Relaxed structures from a DFT study of one Cr atom on free-standing monolayer 1H-MoSe2 with two neighbouring empty Se columns

They can include metastable forms and reference structures, such as a clean host or a free molecule. Learned potentials proposed many of the starting structures, and made any amorphous part.

A slab (CrMo27Se50, net moment 2 μB), relaxed in r2SCAN+rVV10:
78
Lattice="14.8664 8.5831 0 -14.8664 8.5831 0 0 0 17" pbc="T T F"
Se 4.162 4.372 6.701
Se -9.053 10.013 6.733
Se 0.813 0.537 6.786
Se 0.813 4.084 6.84
Se -5.753 4.326 6.817
Se -2.411 4.343 6.767
Se 2.509 7.118 6.817
Se -10.959 7.226 6.809
Se -7.5 7.202 6.849
Se -4.12 7.188 6.807
Se -0.787 7.153 6.805
Se 5.867 7.215 6.79
Se 9.236 7.214 6.819
Se -5.737 10.047 6.806
Se -2.419 10.035 6.806
Se 0.875 10.007 6.805
Se 4.174 10.03 6.797
Se 7.524 10.061 6.805
Se 10.964 10.071 6.83
Se -7.365 12.909 6.809
Se -4.021 12.916 6.811
Se -0.71 12.928 6.787
Se 2.463 12.922 6.802
Se 5.77 12.914 6.818
Se -2.219 15.798 6.795
Mo 4.349 2.553 8.392
Mo 5.82 5.306 8.429
Mo -7.415 10.969 8.445
Mo 0.106 2.318 8.498
Mo -2.229 2.568 8.475
Mo 2.538 5.173 8.451
Mo -7.437 5.268 8.468
Mo -4.112 5.291 8.467
Mo -0.786 5.253 8.472
Mo -12.755 7.699 8.487
Mo -5.776 8.149 8.465
Mo -2.443 8.125 8.464
Mo 0.86 8.102 8.459
Mo 4.184 8.12 8.45
Mo -9.21 8.187 8.473
Mo 7.534 8.152 8.452
Mo 10.944 8.152 8.461
Mo -4.068 10.999 8.461
Mo -0.758 10.986 8.463
Mo 2.515 10.971 8.461
Mo 5.824 10.986 8.459
Mo 9.185 11.004 8.463
Mo -5.681 13.869 8.451
Mo -2.328 13.867 8.465
Mo 0.864 13.91 8.473
Mo 4.084 13.868 8.47
Mo -0.412 16.29 8.481
Se 0.826 4.122 10.113
Se -5.753 4.322 10.116
Se 4.169 4.337 10.132
Se 7.487 4.34 10.076
Se 2.518 7.115 10.09
Se -7.489 7.202 10.092
Se -4.119 7.192 10.123
Se -0.784 7.162 10.123
Se 5.862 7.193 10.101
Se 9.225 7.21 10.088
Se -2.422 10.037 10.119
Se 0.877 10.002 10.116
Se 4.176 10.018 10.116
Se 7.521 10.05 10.111
Se -5.747 10.055 10.111
Se 10.955 10.065 10.105
Se -4.032 12.917 10.106
Se -0.716 12.922 10.147
Se 2.462 12.904 10.135
Se 5.776 12.899 10.113
Se -2.251 15.789 10.139
Se -2.415 4.349 10.173
Se -10.922 7.183 10.185
Cr -11.706 9.674 10.171
Se -9.088 10.05 10.188
Se 0.688 0.544 10.299

A slab (CrMo27Se50, net moment 4 μB), relaxed in r2SCAN+rVV10:
78
Lattice="14.8664 8.5831 0 -14.8664 8.5831 0 0 0 17" pbc="T T F"
Se 0.818 0.533 6.446
Se 4.166 4.342 6.442
Se -2.422 4.386 6.43
Se -9.083 10.032 6.439
Se 0.821 4.105 6.519
Se -5.765 4.328 6.508
Se 7.485 4.328 6.511
Se 2.521 7.116 6.519
Se -7.501 7.207 6.532
Se -4.125 7.198 6.492
Se -0.777 7.165 6.497
Se 5.861 7.205 6.502
Se 9.225 7.209 6.518
Se -10.966 7.252 6.496
Se -5.747 10.048 6.493
Se -2.42 10.036 6.493
Se 0.886 10.013 6.501
Se 4.175 10.036 6.502
Se 7.517 10.067 6.51
Se 10.935 10.06 6.497
Se -4.033 12.912 6.501
Se -0.712 12.922 6.476
Se 2.464 12.94 6.49
Se 5.759 12.926 6.517
Se -2.224 15.785 6.473
Mo 0.101 2.303 8.13
Mo 4.333 2.525 8.147
Mo -2.283 2.581 8.107
Mo -4.12 5.301 8.149
Mo 10.952 8.141 8.147
Mo -7.416 10.966 8.148
Mo -4.072 10.995 8.149
Mo -5.688 13.862 8.149
Mo 2.535 5.172 8.154
Mo -7.443 5.277 8.159
Mo -0.789 5.253 8.152
Mo 5.814 5.296 8.152
Mo -12.749 7.724 8.175
Mo -2.443 8.127 8.151
Mo 0.869 8.107 8.155
Mo 4.184 8.125 8.158
Mo -9.212 8.199 8.155
Mo -5.778 8.152 8.151
Mo 7.534 8.156 8.156
Mo -0.757 10.982 8.153
Mo 2.516 10.989 8.16
Mo 5.82 11 8.162
Mo 9.185 11.008 8.16
Mo -2.336 13.86 8.152
Mo 0.858 13.924 8.156
Mo 4.072 13.899 8.166
Mo -0.408 16.275 8.154
Se 0.811 4.09 9.785
Se -5.764 4.334 9.804
Se 7.487 4.325 9.787
Se 2.518 7.115 9.793
Se -7.497 7.214 9.777
Se -4.125 7.201 9.809
Se -0.779 7.166 9.808
Se 5.863 7.199 9.808
Se 9.229 7.204 9.781
Se -10.939 7.257 9.838
Se -2.424 10.036 9.808
Se 0.88 10.011 9.811
Se 4.172 10.033 9.818
Se 10.978 10.046 9.805
Se -5.748 10.051 9.804
Se 7.519 10.06 9.811
Se -4.036 12.909 9.798
Se -0.716 12.92 9.829
Se 2.46 12.94 9.831
Se 5.763 12.926 9.807
Se -2.235 15.779 9.828
Se 0.768 0.536 9.924
Se 4.168 4.337 9.86
Se -2.422 4.374 9.856
Se -9.081 10.039 9.858
Cr -1.266 1.988 10.57

A slab (CrMo27Se50, net moment 4 μB), relaxed in r2SCAN+rVV10:
78
Lattice="14.8664 8.5831 0 -14.8664 8.5831 0 0 0 17" pbc="T T F"
Se 4.157 4.332 6.64
Se -2.418 4.369 6.642
Se -9.088 10.035 6.636
Se 0.807 0.548 6.696
Se 0.795 4.097 6.722
Se -5.759 4.321 6.702
Se 7.492 4.334 6.717
Se 2.516 7.104 6.718
Se -10.949 7.234 6.673
Se -7.499 7.204 6.713
Se -4.123 7.2 6.68
Se -0.782 7.161 6.694
Se 5.868 7.197 6.707
Se -2.422 10.04 6.687
Se 0.882 10.006 6.694
Se 4.171 10.023 6.694
Se -5.749 10.054 6.684
Se 7.519 10.055 6.713
Se -4.024 12.924 6.713
Se -0.707 12.926 6.69
Se 2.461 12.93 6.687
Se 5.764 12.911 6.701
Se -2.2 15.803 6.738
Se 9.254 7.222 6.755
Se 10.946 10.064 6.759
Mo 4.318 2.519 8.345
Mo -7.443 5.275 8.343
Mo -4.117 5.308 8.344
Mo -2.448 8.131 8.343
Mo 0.864 8.103 8.35
Mo -9.208 8.192 8.339
Mo -5.781 8.152 8.336
Mo -7.418 10.965 8.343
Mo -4.074 10.993 8.347
Mo 0.113 2.348 8.384
Mo -2.301 2.616 8.381
Mo 2.525 5.155 8.354
Mo -0.799 5.261 8.363
Mo 5.808 5.287 8.353
Mo -12.73 7.695 8.362
Mo 4.182 8.115 8.354
Mo 10.952 8.149 8.414
Mo 7.534 8.15 8.37
Mo -0.758 10.975 8.352
Mo 2.516 10.978 8.353
Mo 5.815 10.99 8.355
Mo 9.166 11.011 8.37
Mo -5.684 13.865 8.367
Mo -2.325 13.851 8.372
Mo 0.872 13.91 8.374
Mo 4.082 13.882 8.351
Mo -0.386 16.299 8.419
Se 0.803 4.13 10.008
Se -5.771 4.351 9.998
Se 2.513 7.106 9.987
Se -10.917 7.23 10.02
Se -7.496 7.211 9.961
Se -4.13 7.208 9.999
Se -0.788 7.177 10.009
Se 5.853 7.188 10.011
Se 9.214 7.197 10.017
Se -9.086 10.03 10.047
Se -5.753 10.044 9.996
Se -2.428 10.032 10.005
Se 0.881 10.002 10.007
Se 4.168 10.023 10.012
Se 7.497 10.06 10.017
Se -7.386 12.9 9.99
Se -4.038 12.891 10.007
Se -0.704 12.889 10.04
Se 2.476 12.923 10.03
Se 5.769 12.918 9.994
Se 0.999 0.609 10.132
Se 4.158 4.324 10.06
Se -2.444 4.407 10.068
Se 10.894 10.087 10.079
Se -2.248 15.702 10.13
Cr -1.497 0.909 10.364

A slab (CrMo27Se50), relaxed in r2SCAN+rVV10:
78
Lattice="14.8664 8.5831 0 -14.8664 8.5831 0 0 0 17" pbc="T T F"
Se -2.422 4.323 6.742
Se -0.817 12.91 6.734
Se 0.771 4.104 6.792
Se 4.094 4.149 6.813
Se -5.767 4.307 6.805
Se 7.473 4.344 6.788
Se 2.512 7.079 6.818
Se -7.413 7.183 6.802
Se -4.096 7.17 6.776
Se -0.774 7.158 6.781
Se 5.818 7.158 6.803
Se 9.201 7.23 6.811
Se -13.956 9.101 6.818
Se -9.03 10.028 6.766
Se -5.73 10.047 6.775
Se -2.43 10.026 6.775
Se 0.896 10.03 6.805
Se 4.136 10.055 6.829
Se 7.474 10.065 6.811
Se 10.956 10.064 6.816
Se -4.079 12.923 6.79
Se -2.221 15.79 6.792
Se -10.844 7.37 6.884
Se 2.429 13.034 6.882
Se 5.722 12.971 6.857
Mo -2.216 2.555 8.449
Mo -0.805 5.248 8.445
Mo 5.796 5.226 8.446
Mo -4.11 5.274 8.444
Mo 9.14 5.298 8.44
Mo -5.733 8.139 8.442
Mo -2.437 8.117 8.434
Mo 0.867 8.096 8.449
Mo 10.928 8.152 8.449
Mo -7.355 11.024 8.443
Mo -4.077 10.994 8.434
Mo -0.783 10.966 8.442
Mo 0.163 2.333 8.474
Mo 2.467 5.119 8.452
Mo -7.42 5.285 8.469
Mo 4.16 8.101 8.458
Mo 7.491 8.143 8.45
Mo -9.024 8.177 8.475
Mo -12.055 8.859 8.53
Mo -10.67 10.757 8.475
Mo 2.482 11.025 8.485
Mo 5.796 11.019 8.476
Mo 9.17 10.989 8.453
Mo -2.404 13.853 8.458
Mo 0.63 13.865 8.495
Mo 4.087 13.964 8.539
Mo -0.4 16.175 8.477
Se 0.779 4.139 10.111
Se 4.098 4.164 10.1
Se -5.744 4.305 10.103
Se -2.422 4.33 10.147
Se 7.479 4.346 10.096
Se 2.506 7.078 10.084
Se 5.825 7.148 10.098
Se -7.366 7.191 10.117
Se -4.087 7.175 10.1
Se -0.788 7.16 10.101
Se 9.201 7.222 10.079
Se -2.439 10.018 10.094
Se 0.858 10.004 10.107
Se 4.149 10.027 10.116
Se 7.495 10.049 10.107
Se -5.72 10.052 10.1
Se 10.959 10.064 10.084
Se -4.093 12.91 10.095
Se 5.781 12.941 10.133
Se -2.262 15.782 10.119
Se -10.699 7.382 10.23
Se -8.996 10.06 10.157
Se -0.848 12.847 10.169
Se 2.44 12.996 10.232
Cr 1.762 15.438 10.229
Se 0.744 0.554 10.266

A slab (CrMo27Se50), relaxed in r2SCAN+rVV10:
78
Lattice="14.8664 8.5831 0 -14.8664 8.5831 0 0 0 17" pbc="T T F"
Se -2.418 4.348 6.736
Se -9.005 10.055 6.747
Se -0.811 12.917 6.725
Se 0.936 0.586 6.819
Se 0.779 4.126 6.802
Se 4.108 4.195 6.796
Se -5.765 4.332 6.795
Se 7.489 4.371 6.778
Se 2.52 7.103 6.812
Se -7.414 7.209 6.791
Se -4.093 7.193 6.764
Se -0.768 7.177 6.773
Se 5.831 7.184 6.792
Se 9.218 7.254 6.8
Se -2.425 10.042 6.759
Se 0.908 10.045 6.797
Se -5.716 10.071 6.765
Se 4.15 10.072 6.817
Se 7.484 10.087 6.799
Se 10.963 10.084 6.8
Se -4.064 12.948 6.782
Se 2.446 13.032 6.846
Se 5.723 12.991 6.838
Se -2.187 15.816 6.784
Se -10.861 7.405 6.906
Mo -2.221 2.574 8.44
Mo 2.482 5.148 8.449
Mo -4.108 5.301 8.432
Mo -0.803 5.275 8.441
Mo 5.813 5.257 8.437
Mo 9.157 5.323 8.43
Mo -2.432 8.138 8.424
Mo 0.873 8.116 8.441
Mo 4.171 8.124 8.45
Mo -5.729 8.162 8.431
Mo 7.504 8.167 8.439
Mo 10.946 8.176 8.434
Mo -4.064 11.015 8.424
Mo -0.783 10.98 8.427
Mo 9.178 11.012 8.44
Mo -7.338 11.051 8.432
Mo -2.39 13.878 8.449
Mo 0.151 2.352 8.483
Mo -7.424 5.308 8.455
Mo -9.017 8.211 8.464
Mo -12.028 8.971 8.529
Mo -10.624 10.82 8.462
Mo 2.5 11.043 8.473
Mo 5.806 11.041 8.464
Mo 0.674 13.843 8.467
Mo 4.095 13.963 8.537
Mo -0.371 16.197 8.488
Cr 1.787 15.488 10.005
Se 0.785 4.17 10.104
Se 4.116 4.207 10.1
Se -5.743 4.33 10.089
Se -2.425 4.354 10.138
Se 7.496 4.374 10.086
Se 2.514 7.106 10.078
Se -7.365 7.214 10.104
Se -4.084 7.198 10.09
Se -0.784 7.185 10.095
Se 5.841 7.175 10.09
Se 9.219 7.248 10.066
Se -2.432 10.037 10.085
Se 0.868 10.028 10.093
Se 4.162 10.049 10.108
Se -5.706 10.075 10.089
Se 7.506 10.071 10.095
Se 10.964 10.082 10.074
Se -4.077 12.933 10.085
Se -0.834 12.856 10.141
Se 5.791 12.956 10.13
Se -2.243 15.814 10.109
Se -10.69 7.398 10.229
Se -8.973 10.087 10.154
Se 2.441 13.017 10.225
Se 0.826 0.604 10.275

A slab (CrMo27Se50), relaxed in r2SCAN+rVV10:
78
Lattice="14.8664 8.5831 0 -14.8664 8.5831 0 0 0 17" pbc="T T F"
Se 0.788 0.543 6.725
Se -2.41 4.336 6.737
Se 4.131 4.326 6.718
Se -9.042 10 6.727
Se 0.812 4.117 6.81
Se -5.749 4.322 6.785
Se 2.506 7.135 6.779
Se -7.475 7.194 6.817
Se -4.116 7.19 6.784
Se -0.79 7.16 6.777
Se 5.862 7.196 6.764
Se 9.233 7.212 6.794
Se -10.937 7.251 6.789
Se -2.422 10.041 6.779
Se 0.873 10.015 6.774
Se 4.173 10.033 6.767
Se -5.741 10.053 6.794
Se 7.524 10.059 6.771
Se 10.969 10.069 6.799
Se -7.367 12.903 6.796
Se -4.026 12.918 6.789
Se -0.715 12.936 6.761
Se 2.455 12.94 6.765
Se 5.766 12.92 6.787
Se -2.223 15.797 6.765
Mo -2.214 2.556 8.441
Mo 2.501 5.213 8.424
Mo -7.43 5.266 8.438
Mo -4.108 5.285 8.437
Mo -0.795 5.256 8.44
Mo 5.823 5.296 8.419
Mo -12.764 7.748 8.445
Mo -5.769 8.145 8.446
Mo -2.44 8.131 8.438
Mo 0.863 8.108 8.429
Mo 4.181 8.118 8.42
Mo 7.528 8.153 8.422
Mo 10.946 8.151 8.433
Mo -7.404 10.983 8.45
Mo -4.063 11.001 8.442
Mo -0.759 10.991 8.434
Mo 2.511 10.984 8.427
Mo 5.825 10.989 8.425
Mo 9.188 10.999 8.431
Mo -10.471 11.091 8.424
Mo -5.684 13.872 8.434
Mo -2.334 13.873 8.44
Mo 0.859 13.93 8.44
Mo 4.073 13.879 8.433
Mo -0.42 16.307 8.45
Mo 0.129 2.305 8.463
Mo -9.164 8.157 8.46
Se 0.823 4.147 10.077
Se -5.749 4.314 10.085
Se -2.414 4.338 10.14
Se 4.152 4.34 10.113
Se 7.494 4.348 10.071
Se 2.515 7.136 10.07
Se -10.905 7.19 10.143
Se -7.46 7.179 10.082
Se -4.109 7.186 10.097
Se -0.784 7.166 10.094
Se 5.859 7.197 10.075
Se 9.223 7.219 10.063
Cr -11.685 9.655 10.126
Se -2.415 10.041 10.096
Se 0.879 10.012 10.085
Se 4.175 10.026 10.079
Se -5.731 10.053 10.099
Se 7.519 10.053 10.079
Se 10.959 10.066 10.073
Se -4.03 12.922 10.086
Se -0.714 12.931 10.114
Se 2.457 12.921 10.101
Se 5.768 12.904 10.075
Se -2.252 15.792 10.113
Se -9.049 10.008 10.22
Se 0.692 0.562 10.282

A slab (CrMo27Se50), relaxed in r2SCAN+rVV10:
78
Lattice="14.8664 8.5831 0 -14.8664 8.5831 0 0 0 17" pbc="T T F"
Se -9.036 10.005 6.734
Se -0.797 12.909 6.742
Se 0.832 0.531 6.818
Se -5.763 4.301 6.788
Se -2.433 4.333 6.766
Se 7.468 4.345 6.805
Se 5.827 7.139 6.829
Se -7.417 7.174 6.79
Se -4.101 7.182 6.775
Se -0.778 7.157 6.802
Se 9.215 7.221 6.818
Se -10.828 7.349 6.792
Se -5.732 10.05 6.775
Se -2.425 10.035 6.776
Se 0.889 10.02 6.805
Se 4.149 10.025 6.811
Se 7.495 10.045 6.803
Se 10.963 10.055 6.813
Se -4.075 12.918 6.781
Se 5.74 12.938 6.811
Se 2.409 13.04 6.816
Se -2.204 15.784 6.792
Se 0.776 4.091 6.884
Se 4.1 4.17 6.882
Se 2.508 7.054 6.857
Mo -7.423 5.268 8.44
Mo -4.134 5.286 8.443
Mo 9.157 5.287 8.449
Mo -5.747 8.14 8.434
Mo -2.446 8.133 8.442
Mo -7.369 11.007 8.442
Mo -4.075 10.999 8.434
Mo -0.777 10.971 8.444
Mo 9.178 10.991 8.446
Mo -2.407 13.846 8.445
Mo 0.631 13.971 8.449
Mo 4.079 13.972 8.449
Mo 0.092 2.298 8.53
Mo -2.245 2.549 8.475
Mo 2.466 5.142 8.538
Mo 5.813 5.221 8.485
Mo -0.834 5.264 8.475
Mo 0.869 8.1 8.468
Mo 4.161 8.094 8.476
Mo 7.507 8.137 8.458
Mo -9.059 8.159 8.458
Mo 10.936 8.162 8.452
Mo -12.072 8.734 8.477
Mo -10.587 10.781 8.495
Mo 2.5 11.032 8.453
Mo 5.805 11 8.45
Mo -0.366 16.143 8.474
Se -5.768 4.305 10.096
Se 2.505 7.121 10.133
Se -7.398 7.168 10.095
Se -4.11 7.188 10.1
Se -0.809 7.193 10.117
Se 5.844 7.164 10.116
Se 9.22 7.216 10.084
Se -10.8 7.318 10.119
Se -5.72 10.046 10.094
Se -2.434 10.041 10.1
Se 0.88 10.04 10.103
Se 4.152 10.05 10.107
Se 7.499 10.055 10.098
Se 10.948 10.052 10.1
Se -7.357 12.908 10.107
Se -4.071 12.905 10.1
Se -0.803 12.905 10.147
Se 5.747 12.942 10.079
Se 2.407 13.044 10.084
Se -2.238 15.772 10.111
Cr 2.352 2.392 10.229
Se 0.693 4.211 10.23
Se 4.128 4.2 10.232
Se -2.478 4.347 10.157
Se -8.966 10.009 10.169
Se -13.982 8.952 10.266

A slab (CrMo27Se50), relaxed in r2SCAN+rVV10:
78
Lattice="14.8664 8.5831 0 -14.8664 8.5831 0 0 0 17" pbc="T T F"
Se 0.687 0.51 6.697
Se 0.75 4.181 6.844
Se 4.156 4.291 6.767
Se -2.461 4.355 6.849
Se -5.764 4.324 6.911
Se 2.511 7.127 6.883
Se -7.451 7.191 6.936
Se -4.115 7.196 6.913
Se -0.802 7.172 6.896
Se 5.863 7.185 6.888
Se 9.225 7.213 6.917
Se -10.907 7.291 6.884
Se -8.988 10.011 6.872
Se -5.71 10.045 6.915
Se -2.414 10.044 6.907
Se 0.881 10.016 6.897
Se 4.169 10.037 6.887
Se 7.508 10.064 6.897
Se 10.932 10.062 6.906
Se -7.345 12.896 6.918
Se -4.027 12.912 6.915
Se -0.712 12.934 6.881
Se 5.757 12.937 6.916
Se 2.46 12.964 6.876
Se -2.256 15.784 6.877
Cr 2.451 2.303 7.075
Mo 0.032 2.289 8.511
Mo -2.286 2.569 8.548
Mo 2.505 5.176 8.5
Mo -0.825 5.258 8.55
Mo 5.82 5.264 8.532
Mo -12.757 7.819 8.518
Mo 0.869 8.094 8.543
Mo 4.175 8.108 8.533
Mo 7.523 8.152 8.545
Mo 2.515 10.999 8.546
Mo 5.812 10.997 8.549
Mo 4.058 13.927 8.546
Mo 0.86 13.953 8.546
Mo -0.416 16.3 8.534
Mo -7.431 5.27 8.564
Mo -4.125 5.292 8.567
Mo -5.756 8.148 8.577
Mo -2.436 8.134 8.566
Mo -9.142 8.163 8.568
Mo 10.938 8.154 8.552
Mo -7.351 10.978 8.579
Mo -4.052 10.999 8.572
Mo -0.75 10.991 8.557
Mo 9.17 11.002 8.557
Mo -10.45 11.077 8.566
Mo -5.682 13.875 8.558
Mo -2.337 13.871 8.556
Se 0.802 4.095 10.135
Se -5.764 4.316 10.217
Se 4.149 4.324 10.23
Se 7.494 4.342 10.196
Se 2.515 7.091 10.167
Se -7.461 7.183 10.205
Se -4.104 7.19 10.23
Se -0.778 7.155 10.214
Se 5.853 7.176 10.183
Se 9.221 7.22 10.187
Se -10.96 7.301 10.2
Se -5.707 10.048 10.241
Se -2.4 10.045 10.226
Se 0.892 10.008 10.2
Se 4.166 10.023 10.197
Se 7.499 10.055 10.203
Se 10.936 10.062 10.197
Se -4.025 12.928 10.212
Se -0.703 12.94 10.225
Se 5.743 12.931 10.192
Se 2.458 12.963 10.215
Se -2.226 15.798 10.222
Se 0.743 0.572 10.252
Se -2.432 4.346 10.265
Se -9.025 9.997 10.303

A slab (CrMo27Se50), relaxed in r2SCAN+rVV10:
78
Lattice="14.8664 8.5831 0 -14.8664 8.5831 0 0 0 17" pbc="T T F"
Se -0.803 12.917 6.731
Se 2.573 12.878 6.701
Se 0.792 4.107 6.796
Se 4.108 4.137 6.832
Se -2.448 4.234 6.789
Se -5.77 4.324 6.807
Se -0.803 7.108 6.812
Se 2.497 7.062 6.821
Se 5.819 7.122 6.806
Se -7.41 7.19 6.806
Se -4.098 7.162 6.807
Se 9.167 7.215 6.819
Se -10.868 7.34 6.84
Se 12.606 7.379 6.809
Se -13.94 9.113 6.788
Se -9.032 10.002 6.768
Se -2.429 10.029 6.806
Se 0.864 10.008 6.81
Se 4.183 9.979 6.79
Se 7.467 10.039 6.797
Se -5.714 10.058 6.808
Se 10.827 10.074 6.803
Se -7.375 12.904 6.817
Se 5.778 12.936 6.817
Se -4.012 12.979 6.849
Mo -0.793 11.022 8.445
Mo 2.553 10.975 8.429
Mo 0.901 13.621 8.391
Mo 0.315 2.297 8.482
Mo -2.384 2.381 8.475
Mo 2.456 5.112 8.463
Mo -4.106 5.248 8.465
Mo -0.825 5.167 8.467
Mo 5.805 5.212 8.464
Mo -7.412 5.29 8.46
Mo 9.148 5.309 8.469
Mo -9.056 8.14 8.472
Mo -5.74 8.138 8.465
Mo -2.44 8.108 8.462
Mo 0.852 8.069 8.452
Mo 4.16 8.068 8.453
Mo 7.47 8.132 8.46
Mo 10.836 8.197 8.471
Mo 13.912 8.697 8.489
Mo -12.042 8.835 8.499
Mo -10.66 10.732 8.476
Mo -7.36 11.001 8.468
Mo -4.054 11.013 8.466
Mo 5.807 10.985 8.451
Mo 9.111 11.004 8.462
Mo 4.079 13.884 8.45
Mo -2.304 13.967 8.473
Se 0.8 4.139 10.142
Se 4.108 4.148 10.107
Se -2.45 4.243 10.149
Se -5.775 4.324 10.118
Se 7.487 4.323 10.117
Se -0.796 7.118 10.108
Se 2.499 7.074 10.089
Se 5.811 7.13 10.112
Se -7.404 7.183 10.124
Se -4.095 7.163 10.12
Se 9.151 7.216 10.113
Se -10.842 7.309 10.113
Se -2.417 10.034 10.111
Se 0.882 10.015 10.076
Se 4.166 9.996 10.102
Se 7.455 10.043 10.117
Se -5.711 10.056 10.124
Se 10.811 10.083 10.136
Se 2.539 12.89 10.131
Se 5.771 12.93 10.09
Se -4.017 12.969 10.092
Se 12.549 7.368 10.186
Se -9.024 10.002 10.175
Se -0.752 12.93 10.189
Cr 0.229 15.385 10.166
Se 0.995 0.632 10.299

A slab (CrMo27Se50), relaxed in r2SCAN+rVV10:
78
Lattice="14.8664 8.5831 0 -14.8664 8.5831 0 0 0 17" pbc="T T F"
Se -2.408 4.332 6.726
Se -9.024 10.008 6.736
Se -0.788 12.859 6.748
Se 0.791 4.074 6.785
Se 4.119 4.134 6.801
Se -5.754 4.279 6.798
Se 7.501 4.33 6.795
Se -0.754 7.133 6.783
Se 2.54 7.061 6.801
Se 5.86 7.146 6.799
Se -7.399 7.164 6.773
Se -4.09 7.167 6.76
Se 9.255 7.219 6.838
Se -10.815 7.35 6.802
Se -13.961 8.984 6.819
Se -5.723 10.035 6.765
Se -2.419 10.003 6.766
Se 0.908 9.999 6.779
Se 4.172 10.029 6.794
Se 7.514 10.041 6.818
Se 10.929 10.037 6.846
Se -4.05 12.904 6.791
Se 5.758 12.936 6.813
Se 2.446 13.016 6.797
Se -2.156 15.792 6.906
Mo 2.474 5.104 8.435
Mo -0.786 5.218 8.45
Mo 5.814 5.216 8.44
Mo -7.407 5.274 8.442
Mo -4.098 5.276 8.428
Mo -9.03 8.146 8.442
Mo -5.736 8.124 8.425
Mo -2.428 8.099 8.425
Mo 0.899 8.079 8.431
Mo 4.187 8.089 8.44
Mo -10.659 10.722 8.44
Mo -0.76 10.917 8.433
Mo -7.355 10.995 8.433
Mo -4.067 10.968 8.432
Mo 2.513 11.009 8.438
Mo 0.212 2.311 8.488
Mo -2.349 2.582 8.468
Mo 7.526 8.122 8.465
Mo 10.911 8.143 8.537
Mo -12.037 8.781 8.482
Mo 5.817 10.996 8.451
Mo 9.18 10.984 8.474
Mo -2.38 13.791 8.463
Mo -5.691 13.864 8.455
Mo 0.682 13.879 8.463
Mo 4.084 13.947 8.45
Mo -0.217 16.02 8.529
Cr 13.386 9.378 10.006
Se 0.817 4.122 10.11
Se 4.116 4.134 10.074
Se -5.749 4.322 10.094
Se -2.449 4.382 10.143
Se 2.534 7.062 10.067
Se 5.836 7.135 10.096
Se -7.385 7.174 10.096
Se -4.091 7.175 10.086
Se -0.76 7.151 10.086
Se 9.192 7.177 10.13
Se -10.781 7.323 10.105
Se -9.016 10.01 10.139
Se -5.724 10.025 10.091
Se -2.421 9.992 10.09
Se 0.906 9.992 10.088
Se 4.16 10.025 10.091
Se 7.488 10.041 10.109
Se -7.378 12.897 10.089
Se -4.069 12.859 10.104
Se 5.764 12.94 10.079
Se 2.452 13.003 10.101
Se 10.919 10.048 10.226
Se -0.778 12.815 10.154
Se -2.248 15.646 10.229
Se -13.889 9.072 10.274

A slab (CrMo27Se50), relaxed in r2SCAN+rVV10:
78
Lattice="14.8664 8.5831 0 -14.8664 8.5831 0 0 0 17" pbc="T T F"
Se -2.41 4.34 6.734
Se -9.045 10.023 6.743
Se 0.786 4.116 6.793
Se 4.105 4.151 6.817
Se -5.761 4.296 6.806
Se 7.481 4.345 6.806
Se 2.528 7.087 6.812
Se -7.414 7.179 6.781
Se -4.101 7.179 6.775
Se -0.768 7.158 6.791
Se 5.846 7.165 6.811
Se -10.831 7.367 6.792
Se -14.006 9.04 6.819
Se -2.433 10.026 6.775
Se 0.893 10.026 6.788
Se -5.742 10.05 6.777
Se 4.157 10.053 6.803
Se 7.507 10.062 6.83
Se -4.073 12.915 6.802
Se -0.8 12.893 6.767
Se 5.742 12.955 6.819
Se 2.413 13.051 6.813
Se 9.239 7.229 6.858
Se 10.941 10.05 6.882
Se -2.195 15.794 6.884
Mo 2.463 5.131 8.45
Mo -7.421 5.288 8.449
Mo -4.111 5.282 8.442
Mo -5.752 8.139 8.434
Mo -2.44 8.121 8.435
Mo 0.885 8.106 8.441
Mo -9.052 8.16 8.446
Mo -0.775 10.945 8.443
Mo -7.377 11.01 8.444
Mo -4.084 10.983 8.443
Mo 2.495 11.038 8.447
Mo 0.208 2.347 8.477
Mo -2.308 2.609 8.494
Mo -0.801 5.243 8.459
Mo 5.799 5.234 8.453
Mo 9.154 5.288 8.469
Mo 4.174 8.112 8.451
Mo 7.512 8.141 8.476
Mo 10.916 8.149 8.538
Mo -12.061 8.78 8.474
Mo -10.679 10.729 8.45
Mo 5.802 11.018 8.458
Mo 9.175 11.009 8.485
Mo -2.405 13.813 8.475
Mo 0.651 13.949 8.475
Mo 4.066 13.975 8.453
Mo -0.299 16.097 8.53
Se 4.103 4.148 10.084
Se 0.799 4.156 10.119
Se -5.764 4.343 10.107
Se 7.468 4.326 10.104
Se 2.521 7.091 10.079
Se -7.405 7.19 10.101
Se -4.104 7.191 10.094
Se -0.773 7.177 10.095
Se 5.823 7.156 10.107
Se 9.183 7.194 10.133
Se -10.804 7.344 10.112
Se -9.038 10.02 10.148
Se -5.743 10.039 10.1
Se -2.434 10.015 10.1
Se 0.892 10.02 10.096
Se 4.145 10.052 10.099
Se 7.476 10.064 10.116
Se -4.089 12.871 10.117
Se 2.424 13.039 10.101
Se 5.744 12.962 10.084
Se -2.449 4.398 10.169
Cr 13.355 9.425 10.227
Se 10.902 10.06 10.232
Se -0.789 12.848 10.158
Se -2.257 15.662 10.23
Se 0.974 0.583 10.266
